Relaxed structures from a DFT study of the aqueous equilibrium [SrCl(H2O)7]⁺ ⇌ [SrCl(OH)(H2O)5] + H2O + H⁺

They can include metastable forms and fragments. Learned potentials proposed many of the starting structures.

A dissolved species (1 Cl, 14 H, 7 O and 1 Sr atoms, charge +1, singlet), relaxed in B3LYP-D4 in a continuum of water:
23
pbc="F F F"
Sr -0.186 0.037 -0.004
Cl -2.442 1.682 1.183
O 1.772 0.192 -1.731
O 1.257 -2.117 0.23
O -1.53 0.123 -2.239
O 1.719 1.106 1.428
O -0.692 -0.542 2.561
O -0.158 2.582 -0.792
O -1.844 -1.979 -0.129
H 1.725 0.82 -2.469
H 2.18 -0.603 -2.106
H 2.223 -2.082 0.307
H 0.988 -2.869 0.78
H -1.81 -0.67 -2.723
H -1.369 0.793 -2.921
H 2.026 0.694 2.249
H 2.518 1.468 1.014
H -0.038 -0.343 3.248
H -1.365 0.164 2.636
H 0.574 3.164 -0.536
H -0.901 2.835 -0.209
H -2.773 -1.821 -0.36
H -1.873 -2.636 0.583

A dissolved species (1 Cl, 12 H, 6 O and 1 Sr atoms, charge +1, singlet), relaxed in B3LYP-D4 in a continuum of water:
20
pbc="F F F"
Sr -0.061 -0.4 0.136
Cl -0.499 -2.988 1.263
O -0.15 0.866 2.399
O 2.352 -0.079 1.011
O 1.62 -1.262 -1.648
O -2.598 0.068 0.565
O -1.289 -0.67 -2.124
O 0.035 2.032 -0.754
H 0.57 0.96 3.042
H -0.964 1.04 2.897
H 2.592 0.161 1.919
H 3.153 -0.468 0.627
H 2.511 -1.588 -1.447
H 1.363 -1.712 -2.468
H -2.958 0.967 0.502
H -3.045 -0.325 1.331
H -2.249 -0.611 -2.244
H -0.94 -0.988 -2.97
H 0.015 2.252 -1.699
H 0.545 2.744 -0.338

A dissolved species (1 Cl, 10 H, 5 O and 1 Sr atoms, charge +1, singlet), relaxed in B3LYP-D4 in a continuum of water:
17
pbc="F F F"
Sr 0.324 0.108 0.398
Cl 2.234 0.659 2.398
O 1.803 -0.789 -1.476
O -1.64 -0.171 -1.221
O -1.595 0.889 1.884
O 0.072 -2.353 1.014
O 0.698 2.378 -0.707
H 1.459 2.959 -0.555
H -2.548 0.837 1.708
H 2.313 -0.27 -2.117
H -1.602 -0.522 -2.124
H 0.619 -2.845 1.647
H -2.579 0.007 -1.053
H -1.517 1.168 2.809
H -0.439 -3.027 0.538
H 2.093 -1.706 -1.6
H 0.306 2.68 -1.541

A dissolved species with 12 outer waters (1 Cl, 38 H, 19 O and 1 Sr atoms, charge +1, singlet), relaxed in B3LYP-D4 in a continuum of water:
59
pbc="F F F"
Sr -0.809 0.28 -0.318
Cl -3.164 1.984 0.45
O 1.12 0.422 -2.227
O 0.909 -1.767 -0.116
O -2.058 0.111 -2.653
O 0.926 1.536 1.185
O -1.161 -0.66 2.156
O -0.723 2.789 -1.363
O -2.21 -2.003 -0.496
H 0.775 0.964 -2.968
H 1.249 -0.479 -2.594
H 1.839 -1.597 0.168
H 0.549 -2.45 0.49
H -2.002 -0.799 -3.014
H -1.632 0.684 -3.32
H 1.084 1.086 2.051
H 1.789 1.564 0.715
H -0.503 -0.34 2.812
H -2.045 -0.667 2.599
H -0.057 3.488 -1.136
H -1.561 3.063 -0.944
H -2.116 -2.381 -1.4
H -1.85 -2.675 0.116
O -0.706 -3.258 1.537
H -0.877 -2.388 1.977
H -0.65 -3.923 2.238
O 3.061 1.31 -0.55
H 2.452 1.061 -1.291
H 3.698 1.944 -0.911
O -1.649 -2.591 -3.128
H -1.959 -3.275 -3.74
H -0.661 -2.637 -3.121
O 1.041 -2.328 -2.751
H 1.046 -2.309 -1.758
H 1.745 -2.938 -3.016
O 1.097 4.72 -0.728
H 1.998 4.414 -0.913
H 0.995 4.636 0.253
O 3.489 -1.121 0.571
H 3.493 -0.216 0.17
H 4.194 -1.615 0.127
O -4.552 -0.869 0.511
H -4.265 0.067 0.415
H -3.816 -1.373 0.096
O 3.079 -1.518 3.259
H 2.8 -2.442 3.344
H 3.278 -1.397 2.299
O 0.531 4.165 1.88
H 0.657 3.199 1.708
H 1.18 4.388 2.565
O 1.037 0.215 3.565
H 1.785 -0.441 3.543
H 1.127 0.711 4.391
O -0.411 2.014 -3.922
H -0.594 2.524 -3.095
H -0.31 2.66 -4.636
O -3.714 -0.866 3.133
H -3.855 -1.728 3.553
H -4.114 -0.948 2.23

A dissolved species (1 Cl, 11 H, 6 O and 1 Sr atoms, singlet), relaxed in B3LYP-D4 in a continuum of water:
19
pbc="F F F"
Sr -0.305 -0.401 0.31
Cl -1.558 -2.241 2.084
O -2.454 0.542 -0.763
O -0.659 1.89 1.641
O 0.766 1.056 -1.547
O -0.676 -2.081 -1.631
O 1.462 0.469 1.997
O 2.185 -1.364 0.332
H -3.069 0.038 -1.318
H -2.985 1.256 -0.376
H 0.252 1.549 1.929
H -0.509 2.749 1.219
H 1.684 1.368 -1.512
H 0.281 1.753 -2.016
H -0.721 -3.039 -1.487
H -0.253 -1.977 -2.497
H 1.543 0.168 2.913
H 2.844 -1.09 -0.323
H 2.172 -0.644 1.045

A dissolved species (1 Cl, 9 H, 5 O and 1 Sr atoms, singlet), relaxed in B3LYP-D4 in a continuum of water:
16
pbc="F F F"
Sr 0.7 0.056 -0.032
Cl 2.695 1.099 1.756
O 1.991 -0.639 -1.845
O 0.077 2.333 -1.076
O -1.645 -0.614 -0.975
O 0.49 -2.278 1.05
O -0.965 0.826 1.831
H 2.489 -0.954 -2.608
H -0.606 2.94 -0.75
H 0.231 2.593 -1.997
H -2.108 -0.07 -1.631
H -1.891 -1.528 -1.189
H 1.121 -3.008 0.956
H 0.027 -2.449 1.886
H -0.707 1.112 2.721
H -1.899 0.579 1.904

A dissolved species (1 Cl, 11 H, 6 O and 1 Sr atoms, singlet), relaxed in B3LYP-D4 in a continuum of water:
19
pbc="F F F"
Sr 0.384 0.122 0.166
Cl 2.1 0.974 2.391
O 2.236 -0.031 -1.448
O 0.204 -1.408 -2.135
O -0.083 2.359 -1.018
O -2.124 -0.453 -0.166
O 0.526 -2.224 1.228
O -0.982 1.346 2.112
H 3.12 -0.406 -1.346
H 1.139 -1.012 -2.041
H 0.307 -2.365 -2.026
H -0.904 2.872 -0.952
H 0.308 2.61 -1.869
H -2.516 -0.784 -0.989
H -2.853 -0.037 0.318
H 0.874 -2.393 2.118
H -0.12 -2.93 1.069
H -0.164 1.572 2.601
H -1.45 2.186 1.988

A dissolved species (1 Cl, 7 H, 4 O and 1 Sr atoms, singlet), relaxed in B3LYP-D4 in a continuum of water:
13
pbc="F F F"
Sr -0.064 0.61 0.082
Cl -1.097 3.191 0.452
O -1.297 -0.09 -2.167
O -1.185 -1.458 1.021
O 1.535 0.648 2.052
O 1.262 0.192 -1.84
H -1.165 -1.786 1.934
H -0.317 -0.088 -2.389
H 1.511 1.275 2.793
H 1.935 0.593 -2.405
H -1.616 -0.988 -2.345
H -1.72 -2.098 0.526
H 2.216 -0.002 2.286

A dissolved species with 12 outer waters (1 Cl, 35 H, 18 O and 1 Sr atoms, singlet), relaxed in B3LYP-D4 in a continuum of water:
55
pbc="F F F"
Sr -0.759 -0.548 0.215
Cl -2.439 -2.462 1.465
O -2.651 0.434 -1.288
O -1.529 1.615 1.623
O 0.67 1.148 -1.21
O -0.298 -2.003 -1.906
O 0.651 0.362 2.236
O 1.617 -1.594 0.846
H -2.766 -0.142 -2.083
H -3.548 0.525 -0.871
H -0.687 1.279 2.071
H -1.279 2.486 1.237
H 1.184 1.654 -0.525
H 0.055 1.799 -1.619
H -0.148 -2.968 -1.728
H 0.512 -1.673 -2.355
H 0.741 0.216 3.194
H 2.421 -1.378 0.32
H 1.485 -0.857 1.521
O -1.42 2.768 -1.974
H -2 1.983 -1.801
H -1.629 3.076 -2.868
O -0.468 3.912 0.422
H -0.766 3.644 -0.472
H 0.419 3.509 0.523
O -5.04 0.666 -0.021
H -5.559 1.422 -0.336
H -4.76 0.91 0.9
O 1.858 2.312 0.926
H 2.806 2.085 0.788
H 1.482 1.593 1.526
O 0.035 -4.612 -1.259
H 0.639 -5.094 -1.844
H 0.503 -4.56 -0.386
O 1.214 -4.247 1.174
H 2.072 -4.682 1.293
H 1.418 -3.277 1.126
O -2.563 -1.39 -3.336
H -2.327 -1.04 -4.208
H -1.71 -1.691 -2.937
O 3.768 -0.934 -0.782
H 3.24 -0.857 -1.616
H 4.445 -1.605 -0.952
O 1.956 -0.606 -2.782
H 1.528 0.161 -2.318
H 2.157 -0.305 -3.68
O -4.064 1.24 2.461
H -4.399 2.061 2.851
H -3.118 1.427 2.228
O 0.859 -0.118 5.141
H 0.8 0.723 5.62
H 1.741 -0.456 5.365
O 4.457 1.459 0.402
H 4.273 0.614 -0.076
H 4.924 2.014 -0.24

A dissolved species with 12 outer waters (1 Cl, 33 H, 17 O and 1 Sr atoms, singlet), relaxed in B3LYP-D4 in a continuum of water:
52
pbc="F F F"
Sr 0.954 0.106 0.749
Cl 2.631 1.108 2.925
O 2.73 -0.93 -0.569
O 0.93 2.305 -0.558
O -1.068 -0.21 -0.888
O 0.531 -2.404 1.282
O -1.001 0.679 2.393
H 3.532 -0.484 -0.875
H 0.456 3.037 -0.084
H 0.475 2.191 -1.421
H -0.924 0.324 -1.708
H -1.135 -1.157 -1.147
H 1.405 -2.859 1.175
H 0.22 -2.584 2.207
H -0.829 1.523 2.86
H -1.846 0.798 1.907
O -0.373 1.482 -2.891
H 0.176 0.924 -3.513
H -1.015 1.956 -3.44
O 1.132 -0.148 -4.374
H 0.626 -0.51 -5.135
H 1.259 -0.911 -3.75
O -0.778 -2.931 -1.075
H -0.403 -2.913 -0.161
H -1.428 -3.648 -1.092
O 3.069 -3.187 0.668
H 3.039 -2.317 0.136
H 3.107 -3.893 0.006
O -3.027 3.617 0.383
H -3.27 3.884 -0.516
H -3.1 2.632 0.387
O 1.544 -2.154 -2.582
H 0.722 -2.492 -2.176
H 2.021 -1.679 -1.827
O 0.909 -0.518 5.053
H 0.231 0.12 5.326
H 1.459 -0.023 4.404
O -0.37 4.186 0.92
H -0.209 3.856 1.831
H -1.324 4.006 0.745
O 0.146 3.014 3.424
H 0.097 3.439 4.293
H 1.018 2.559 3.396
O -0.262 -2.706 3.861
H -1.222 -2.599 3.942
H 0.123 -1.908 4.302
O -3.072 0.883 0.569
H -2.452 0.419 -0.051
H -3.893 0.369 0.572
O -0.345 -1.062 -6.574
H -1.237 -1.341 -6.314
H 0.04 -1.848 -6.994

A dissolved species with 12 outer waters (1 Cl, 37 H, 19 O and 1 Sr atoms, singlet), relaxed in B3LYP-D4 in a continuum of water:
58
pbc="F F F"
Sr -0.157 -0.523 1.143
Cl 0.972 -2.391 3.052
O -1.305 1.066 -0.585
O -1.547 0.877 2.83
O 2.01 2.927 -0.35
O -0.489 -1.958 -1.064
O 1.543 1.295 1.738
O 2.288 -0.5 -0.045
H -2.278 0.917 -0.669
H -1.163 2.041 -0.504
H -1.247 1.814 2.775
H -2.505 0.861 2.611
H 1.918 2.341 0.457
H 2.173 2.305 -1.091
H -0.3 -1.414 -1.859
H 0.091 -2.766 -1.113
H 2.144 1.261 2.496
H 2.363 -0.039 -0.916
H 2.301 0.233 0.633
O -2.345 -1.967 1.674
H -2.246 -2.727 2.268
H -2.747 -2.317 0.845
O 3.388 -2.977 -0.071
H 4.116 -2.969 -0.71
H 3.068 -2.04 -0.032
O 1.106 5.117 3.949
H 1.849 5.439 3.418
H 0.669 4.434 3.38
O -0.139 3.2 2.44
H 0.549 2.499 2.187
H -0.422 3.56 1.574
O -0.213 -4.828 1.46
H -1.155 -4.634 1.336
H 0.122 -4.078 2.007
O -4.135 0.179 2.056
H -4.205 0.361 1.094
H -3.659 -0.679 2.073
O -3.147 -2.346 -0.903
H -3.512 -3.096 -1.394
H -2.177 -2.307 -1.114
O 2.325 0.976 -2.352
H 1.454 0.701 -2.719
H 2.998 0.816 -3.053
O 1.045 -4.171 -0.938
H 0.627 -4.492 -0.105
H 1.919 -3.808 -0.655
O -0.56 3.671 -0.306
H -0.791 4.385 -0.917
H 0.414 3.487 -0.434
O -3.922 0.283 -0.75
H -4.518 0.591 -1.449
H -3.766 -0.678 -0.923
O 4.308 0.545 -4.238
H 4.428 -0.396 -4.44
H 4.129 0.956 -5.099
O -0.218 0.12 -2.889
H -0.766 0.266 -3.674
H -0.68 0.575 -2.138
